Relaxed structures from a DFT study of Ir(EtCp)(cod) adsorbed on Al/Ir-terminated IrAl(110) precovered with 4.5 Al per nm²

They can include metastable forms and reference structures, such as a clean host or a free molecule. Learned potentials proposed many of the starting structures, and made any amorphous part.

A slab (Al64C15H21Ir57), relaxed in rev-vdW-DF2 with the first 56 atoms held:
157
Lattice="14.7277 0 0 -4.9092 12.1497 0 0 0 27.5" pbc="T T F"
Al 3.682 0 6
Al 11.046 0 6
Ir 1.227 0.868 6
Ir 8.591 0.868 6
Al 6.137 1.736 6
Al 13.5 1.736 6
Ir 3.682 2.603 6
Ir 11.046 2.603 6
Al 1.227 3.471 6
Al 8.591 3.471 6
Ir -1.227 4.339 6
Ir 6.137 4.339 6
Al 3.682 5.207 6
Al 11.046 5.207 6
Ir 1.227 6.075 6
Ir 8.591 6.075 6
Al -1.227 6.943 6
Al 6.137 6.943 6
Ir 3.682 7.811 6
Ir 11.046 7.811 6
Al 1.227 8.678 6
Al 8.591 8.678 6
Ir -1.227 9.546 6
Ir 6.137 9.546 6
Al -3.682 10.414 6
Al 3.682 10.414 6
Ir 1.227 11.282 6
Ir 8.591 11.282 6
Al 0 0 8.126
Al 7.364 0 8.126
Ir 4.909 0.868 8.126
Ir 12.273 0.868 8.126
Al 2.455 1.736 8.126
Al 9.819 1.736 8.126
Ir 0 2.603 8.126
Ir 7.364 2.603 8.126
Al 4.909 3.471 8.126
Al 12.273 3.471 8.126
Ir 2.455 4.339 8.126
Ir 9.819 4.339 8.126
Al 0 5.207 8.126
Al 7.364 5.207 8.126
Ir -2.455 6.075 8.126
Ir 4.909 6.075 8.126
Al 2.455 6.943 8.126
Al 9.819 6.943 8.126
Ir 0 7.811 8.126
Ir 7.364 7.811 8.126
Al -2.455 8.678 8.126
Al 4.909 8.678 8.126
Ir 2.455 9.546 8.126
Ir 9.819 9.546 8.126
Al 0 10.414 8.126
Al 7.364 10.414 8.126
Ir -2.455 11.282 8.126
Ir 4.909 11.282 8.126
Ir 1.234 0.879 10.218
Ir 8.603 0.873 10.219
Al 6.119 1.725 10.249
Al 13.48 1.723 10.248
Ir 3.685 2.61 10.24
Ir 11.045 2.604 10.243
Al 8.611 3.485 10.25
Ir -1.238 4.334 10.226
Ir 6.127 4.335 10.22
Ir 1.237 6.081 10.234
Ir 8.594 6.088 10.235
Ir 3.669 7.799 10.233
Ir 11.036 7.792 10.225
Al 1.226 8.677 10.233
Al 8.594 8.681 10.241
Ir -1.212 9.554 10.225
Ir 6.145 9.555 10.234
Ir 1.224 11.272 10.233
Ir 8.577 11.274 10.228
Al 3.699 0.001 10.27
Al 11.059 0.001 10.258
Al 1.241 3.481 10.255
Al 3.67 5.207 10.256
Al 11.029 5.204 10.26
Al -1.23 6.944 10.271
Al 6.132 6.945 10.271
Al -3.683 10.409 10.264
Al 3.685 10.411 10.271
Ir -0.016 2.596 12.332
Ir 7.368 2.606 12.321
Al -0.008 5.218 12.344
Al 7.353 5.217 12.328
Al -2.466 8.69 12.324
Al 4.905 8.678 12.325
Al 2.468 12.141 12.328
Al 9.823 12.133 12.337
Ir 4.977 0.904 12.407
Ir 12.319 0.895 12.405
Al 2.508 1.67 12.408
Al 9.864 1.7 12.444
Ir 2.412 4.315 12.409
Ir 9.766 4.317 12.407
Ir 4.889 6.071 12.374
Ir 12.25 6.072 12.369
Ir 0.02 7.834 12.363
Ir 7.379 7.833 12.369
Ir 2.428 9.524 12.368
Ir 9.813 9.534 12.356
Ir -2.466 11.266 12.352
Ir 4.928 11.283 12.373
Al 4.866 3.51 12.453
Al 12.224 3.511 12.453
Al 2.443 6.921 12.575
Al 9.815 6.942 12.573
Al -0.014 10.44 12.56
Al 7.394 10.439 12.576
Al 1.239 3.369 14.322
Al 6.146 6.948 14.272
Al -1.276 7.022 14.253
Al -3.675 10.412 14.285
Al 3.67 10.41 14.268
Al 13.479 1.72 14.408
Al 6.242 1.755 14.396
Al 8.495 3.469 14.393
H 0.999 0.929 15.152
H -0.735 4.729 15.537
H -0.512 9.498 15.779
C 1.255 0.206 16.043
H 3.461 0.572 16.039
H 1.471 5.599 15.988
H 9.242 11.033 16.218
C -4.402 11.131 16.19
C -2.277 12.04 16.226
Ir 0.306 2.214 16.286
C -0.208 4.347 16.428
C -3.45 10.097 16.501
C -2.138 10.679 16.519
C -0.834 9.968 16.73
H 11.018 9.08 16.796
C 0.939 5.229 16.883
H 12.685 3.39 17.009
H -0.062 10.72 16.961
H 2.958 2.627 17.231
C -1.01 3.57 17.318
H 0.527 6.131 17.376
C 2.027 3.019 17.65
H 2.951 4.949 17.628
H -1.57 8.087 17.568
C 1.953 4.526 17.816
C -0.876 8.902 17.827
H 0.12 8.458 17.971
C 1.225 2.124 18.364
H 1.598 1.101 18.467
C -0.798 3.612 18.829
H -1.202 9.33 18.787
H 1.716 4.757 18.867
H -0.413 4.605 19.112
C 0.136 2.501 19.339
H 12.952 3.514 19.324
H -0.459 1.595 19.536
H 0.58 2.792 20.311

A slab (Al64Ir56), relaxed in rev-vdW-DF2 with the first 56 atoms held:
120
Lattice="14.7277 0 0 -4.9092 12.1497 0 0 0 27.5" pbc="T T F"
Al 3.682 0 6
Al 11.046 0 6
Ir 1.227 0.868 6
Ir 8.591 0.868 6
Al 6.137 1.736 6
Al 13.5 1.736 6
Ir 3.682 2.603 6
Ir 11.046 2.603 6
Al 1.227 3.471 6
Al 8.591 3.471 6
Ir -1.227 4.339 6
Ir 6.137 4.339 6
Al 3.682 5.207 6
Al 11.046 5.207 6
Ir 1.227 6.075 6
Ir 8.591 6.075 6
Al -1.227 6.943 6
Al 6.137 6.943 6
Ir 3.682 7.811 6
Ir 11.046 7.811 6
Al 1.227 8.678 6
Al 8.591 8.678 6
Ir -1.227 9.546 6
Ir 6.137 9.546 6
Al -3.682 10.414 6
Al 3.682 10.414 6
Ir 1.227 11.282 6
Ir 8.591 11.282 6
Al 0 0 8.126
Al 7.364 0 8.126
Ir 4.909 0.868 8.126
Ir 12.273 0.868 8.126
Al 2.455 1.736 8.126
Al 9.819 1.736 8.126
Ir 0 2.603 8.126
Ir 7.364 2.603 8.126
Al 4.909 3.471 8.126
Al 12.273 3.471 8.126
Ir 2.455 4.339 8.126
Ir 9.819 4.339 8.126
Al 0 5.207 8.126
Al 7.364 5.207 8.126
Ir -2.455 6.075 8.126
Ir 4.909 6.075 8.126
Al 2.455 6.943 8.126
Al 9.819 6.943 8.126
Ir 0 7.811 8.126
Ir 7.364 7.811 8.126
Al -2.455 8.678 8.126
Al 4.909 8.678 8.126
Ir 2.455 9.546 8.126
Ir 9.819 9.546 8.126
Al 0 10.414 8.126
Al 7.364 10.414 8.126
Ir -2.455 11.282 8.126
Ir 4.909 11.282 8.126
Ir 1.24 0.873 10.22
Ir 8.605 0.872 10.22
Al 6.118 1.724 10.247
Al 13.482 1.724 10.247
Ir 3.682 2.604 10.243
Ir 11.046 2.603 10.242
Al 1.247 3.483 10.247
Al 8.61 3.483 10.246
Ir -1.24 4.335 10.219
Ir 6.124 4.335 10.22
Ir 1.234 6.087 10.233
Ir 8.598 6.087 10.233
Ir 3.671 7.798 10.233
Ir 11.035 7.798 10.233
Al 1.228 8.679 10.234
Al 8.591 8.679 10.235
Ir -1.216 9.559 10.233
Ir 6.148 9.559 10.233
Ir 1.221 11.27 10.233
Ir 8.584 11.271 10.234
Al 3.699 0.005 10.262
Al 11.063 0.004 10.262
Al 3.665 5.204 10.262
Al 11.028 5.204 10.26
Al -1.231 6.946 10.268
Al 6.133 6.945 10.269
Al -3.679 10.413 10.269
Al 3.686 10.412 10.269
Ir 0.001 2.604 12.312
Ir 7.365 2.604 12.313
Al -0.011 5.216 12.323
Al 7.353 5.216 12.323
Al -2.454 8.679 12.322
Al 4.91 8.679 12.324
Al -4.897 12.142 12.324
Al 2.465 12.141 12.324
Ir 4.967 0.9 12.406
Ir 12.33 0.902 12.407
Al 9.866 1.697 12.449
Al 4.861 3.511 12.449
Al 12.224 3.512 12.445
Ir 2.397 4.309 12.406
Ir 9.762 4.308 12.405
Ir 4.89 6.071 12.373
Ir 12.253 6.071 12.372
Ir 0.02 7.834 12.364
Ir 7.384 7.835 12.365
Ir 2.435 9.524 12.365
Ir 9.8 9.524 12.365
Ir -2.433 11.287 12.372
Ir 4.93 11.287 12.373
Al 2.504 1.698 12.451
Al 2.445 6.921 12.577
Al 9.808 6.921 12.575
Al 0.01 10.438 12.577
Al 7.373 10.438 12.579
Al -1.216 6.945 14.262
Al 6.15 6.943 14.262
Al -3.687 10.407 14.263
Al 3.67 10.413 14.263
Al 6.24 1.749 14.387
Al 13.605 1.747 14.385
Al 1.125 3.458 14.387
Al 8.489 3.461 14.386
